Relaxed crystal structures

Rb2NaHoF6 (I4/m), relaxed in HSE06:
{"group": "I4/m", "cell": {"a": 6.276, "c": 8.948}, "sites": [["Rb", "4d", 0, 0.5, 0.25], ["Na", "2a", 0, 0, 0], ["Ho", "2b", 0, 0, 0.5], ["F", "4e", 0, 0, 0.2592], ["F", "8h", 0.227, 0.2918, 0]]}

Rb2NaLuF6 (Fm-3m), relaxed in HSE06:
{"group": "Fm-3m", "cell": {"a": 8.862}, "sites": [["Rb", "8c", 0.25, 0.25, 0.25], ["Na", "4b", 0.5, 0.5, 0.5], ["Lu", "4a", 0, 0, 0], ["F", "24e", 0.2404, 0, 0]]}

NaTl2AlF6 (Fm-3m), relaxed in HSE06:
{"group": "Fm-3m", "cell": {"a": 8.416}, "sites": [["Tl", "8c", 0.25, 0.25, 0.25], ["Na", "4b", 0.5, 0.5, 0.5], ["Al", "4a", 0, 0, 0], ["F", "24e", 0.2172, 0, 0]]}

NaTl2LuF6 (Fm-3m), relaxed in HSE06:
{"group": "Fm-3m", "cell": {"a": 8.872}, "sites": [["Tl", "8c", 0.25, 0.25, 0.25], ["Na", "4b", 0.5, 0.5, 0.5], ["Lu", "4a", 0, 0, 0], ["F", "24e", 0.2406, 0, 0]]}

NaTl2LuF6 (C2/m), relaxed in HSE06:
{"group": "C2/m", "cell": {"a": 10.86, "b": 6.271, "c": 6.298, "beta": 125.4}, "sites": [["Na", "2a", 0, 0, 0], ["Tl", "4i", 0.2492, 0, 0.7439], ["Lu", "2d", 0, 0.5, 0.5], ["F", "4i", 0.2611, 0, 0.2105], ["F", "8j", 0.0279, 0.2594, 0.2901]]}

NaLu2HF6 (C2), relaxed in HSE06:
{"group": "C2", "cell": {"a": 11.067, "b": 11.198, "c": 8.694, "beta": 109.16}, "sites": [["Lu", "2a", 0, 0.264, 0], ["Lu", "2a", 0, 0.7399, 0], ["Lu", "4c", 0.2647, 0.0027, 0.0035], ["Lu", "4c", 0.0926, 0.0021, 0.364], ["Lu", "4c", 0.581, 0.0009, 0.3392], ["Na", "4c", 0.3336, 0.2502, 0.3382], ["Na", "4c", 0.3306, 0.7561, 0.3402], ["F", "4c", 0.1663, 0.1683, -0.0015], ["F", "4c", 0.1679, 0.8362, 0.0025], ["F", "4c", 0.2381, 0.0023, 0.2401], ["F", "4c", 0.8882, 0.0021, 0.2237], ["F", "4c", 0.066, 0.1752, 0.2351], ["F", "4c", 0.0664, 0.8291, 0.2345], ["H", "4c", 0.6412, 0.1079, 0.1425], ["H", "4c", 0.4296, 0.8923, 0.1587], ["F", "4c", 0.6499, 0.8911, 0.1544], ["F", "4c", 0.4275, 0.1189, 0.169], ["F", "2b", 0, 0.1198, 0.5], ["F", "2b", 0, 0.884, 0.5], ["F", "2b", 0, 0.6106, 0.5], ["F", "2b", 0, 0.39, 0.5], ["F", "4c", 0.2593, 0.1154, 0.5332], ["F", "4c", 0.259, 0.8874, 0.5249]]}

NaLu2HF6 (C2/m), relaxed in HSE06:
{"group": "C2/m", "cell": {"a": 13.903, "b": 7.894, "c": 11.58, "beta": 126.84}, "sites": [["Na", "4i", 0.0563, 0, 0.3475], ["Na", "4i", 0.2705, 0, 0.0277], ["Lu", "4g", 0, 0.2377, 0], ["Lu", "4i", 0.4161, 0, 0.6807], ["Lu", "8j", 0.1815, 0.2368, 0.6872], ["H", "8j", 0.126, 0.2872, 0.2308], ["F", "4h", 0, 0.1669, 0.5], ["F", "4i", 0.0009, 0, 0.1081], ["F", "4i", 0.1568, 0, 0.7723], ["F", "4i", 0.2196, 0, 0.6033], ["F", "4i", 0.2746, 0, 0.2682], ["F", "4i", 0.4662, 0, 0.0753], ["F", "8j", 0.0644, 0.3268, 0.7445], ["F", "8j", 0.1618, 0.3288, 0.4978], ["F", "8j", 0.1846, 0.2389, 0.0692]]}

NaLu2HF6 (I-4), relaxed in HSE06:
{"group": "I-4", "cell": {"a": 8.655, "c": 16.278}, "sites": [["Lu", "8g", 0.3126, 0.8844, -0.0006], ["Lu", "4e", 0, 0, 0.177], ["Lu", "8g", 0.3829, 0.2063, 0.1613], ["Na", "8g", 0.8207, 0.4044, 0.169], ["Na", "2b", 0, 0, 0.5], ["F", "2a", 0, 0, 0], ["F", "8g", 0.2944, 0.1373, 0.0166], ["F", "8g", 0.2017, 0.9054, 0.1181], ["F", "8g", 0.1049, 0.2111, 0.1292], ["F", "4f", 0, 0.5, 0.9028], ["F", "4f", 0, 0.5, 0.0695], ["F", "8g", 0.4254, 0.7177, 0.0833], ["F", "8g", 0.2999, 0.4046, 0.0815], ["H", "8g", 0.229, 0.0807, 0.2514], ["F", "8g", 0.906, 0.1715, 0.2633], ["F", "2c", 0, 0.5, 0.25], ["H", "2d", 0, 0.5, 0.75]]}

NaHf2NF6 (C2/m), relaxed in HSE06:
{"group": "C2/m", "cell": {"a": 13.369, "b": 7.789, "c": 11.474, "beta": 128.02}, "sites": [["Na", "4i", 0.1063, 0, 0.3289], ["Na", "4i", 0.2529, 0, 0.0112], ["Hf", "4g", 0, 0.2432, 0], ["Hf", "4i", 0.4206, 0, 0.6989], ["Hf", "8j", 0.1938, 0.2353, 0.6867], ["N", "8j", 0.1236, 0.2982, 0.2268], ["F", "4h", 0, 0.18, 0.5], ["F", "4i", -0.0243, 0, 0.0806], ["F", "4i", 0.166, 0, 0.7616], ["F", "4i", 0.1952, 0, 0.5688], ["F", "4i", 0.2673, 0, 0.2715], ["F", "4i", 0.4366, 0, 0.046], ["F", "8j", 0.0763, 0.3363, 0.7445], ["F", "8j", 0.1622, 0.3419, 0.4996], ["F", "8j", 0.19, 0.2297, 0.0675]]}

NaTl2GaF6 (Fm-3m), relaxed in HSE06:
{"group": "Fm-3m", "cell": {"a": 8.519}, "sites": [["Tl", "8c", 0.25, 0.25, 0.25], ["Na", "4b", 0.5, 0.5, 0.5], ["Ga", "4a", 0, 0, 0], ["F", "24e", 0.2241, 0, 0]]}

NaLu2HF6 (C2/m), relaxed in r2SCAN:
{"group": "C2/m", "cell": {"a": 13.776, "b": 7.843, "c": 11.465, "beta": 126.72}, "sites": [["Na", "4i", 0.057, 0, 0.3486], ["Na", "4i", 0.2709, 0, 0.0287], ["Lu", "4g", 0, 0.2379, 0], ["Lu", "4i", 0.4157, 0, 0.6813], ["Lu", "8j", 0.182, 0.2363, 0.6883], ["H", "8j", 0.1264, 0.288, 0.2304], ["F", "4h", 0, 0.1658, 0.5], ["F", "4i", 0.0004, 0, 0.1088], ["F", "4i", 0.1567, 0, 0.7739], ["F", "4i", 0.2184, 0, 0.6018], ["F", "4i", 0.2721, 0, 0.2652], ["F", "4i", 0.4643, 0, 0.0734], ["F", "8j", 0.0644, 0.326, 0.7457], ["F", "8j", 0.1627, 0.3285, 0.4982], ["F", "8j", 0.1851, 0.2391, 0.067]]}

NaLu2HF6 (C2/m), relaxed in HSE06:
{"group": "C2/m", "cell": {"a": 13.861, "b": 7.781, "c": 11.604, "beta": 126.27}, "sites": [["Na", "4i", 0.0635, 0, 0.3241], ["Na", "4i", 0.2518, 0, 0.017], ["Lu", "4g", 0, 0.2449, 0], ["Lu", "4i", 0.4154, 0, 0.6797], ["Lu", "8j", 0.1792, 0.235, 0.6875], ["F", "8j", 0.1216, 0.2479, 0.2415], ["F", "4h", 0, 0.1759, 0.5], ["F", "4i", -0.0433, 0, 0.0676], ["F", "4i", 0.1349, 0, 0.7548], ["H", "4i", 0.2344, 0, 0.6314], ["F", "4i", 0.2665, 0, 0.2462], ["H", "4i", 0.5058, 0, 0.0966], ["F", "8j", 0.0664, 0.3299, 0.7503], ["F", "8j", 0.1632, 0.3322, 0.5021], ["F", "8j", 0.1837, 0.2864, 0.0723]]}
